Relaxed structures from a DFT study of a free-standing (001) film of 7 cation layers cut from rutile (P42/mnm) SnO2; bare

They can include metastable forms, forms that only their symmetry keeps from distorting, and reference structures, such as a clean host or a free molecule. Many lattices were held, and may come from another functional. Learned potentials proposed many of the starting structures, and made any amorphous part.

A film (14 O and 7 Sn atoms), relaxed in r2SCAN+rVV10:
21
Lattice="4.7479 0 0 0 4.7479 0 0 0 23.8" pbc="T T F"
O 1.37 1.372 6.996
O 3.381 3.383 6.996
Sn 0.002 0.003 7.274
Sn 2.376 2.377 8.578
O 3.801 0.952 8.758
O 0.95 3.802 8.758
Sn 0.002 0.003 10.341
O 1.456 1.457 10.271
O 3.295 3.297 10.271
O 3.822 0.932 11.9
Sn 2.375 2.377 11.9
O 0.93 3.823 11.9
Sn 0.002 0.003 13.459
O 1.456 1.457 13.529
O 3.295 3.297 13.529
O 3.801 0.952 15.043
O 0.951 3.802 15.043
Sn 2.376 2.377 15.222
Sn 0.002 0.004 16.526
O 1.371 1.372 16.804
O 3.381 3.383 16.804
